Relaxed crystal structures

TiNb3C4 (Cmmm), relaxed in r2SCAN:
{"group": "Cmmm", "cell": {"a": 6.293, "b": 8.89, "c": 3.143}, "sites": [["Ti", "2a", 0, 0, 0], ["Nb", "2b", 0.5, 0, 0], ["Nb", "4f", 0.25, 0.25, 0.5], ["C", "4h", 0.2458, 0, 0.5], ["C", "4i", 0, 0.2477, 0]]}

Nb3VC4 (Cmmm), relaxed in r2SCAN:
{"group": "Cmmm", "cell": {"a": 6.239, "b": 8.822, "c": 3.134}, "sites": [["V", "2a", 0, 0, 0], ["Nb", "2b", 0.5, 0, 0], ["Nb", "4f", 0.25, 0.25, 0.5], ["C", "4h", 0.2441, 0, 0.5], ["C", "4i", 0, 0.2462, 0]]}
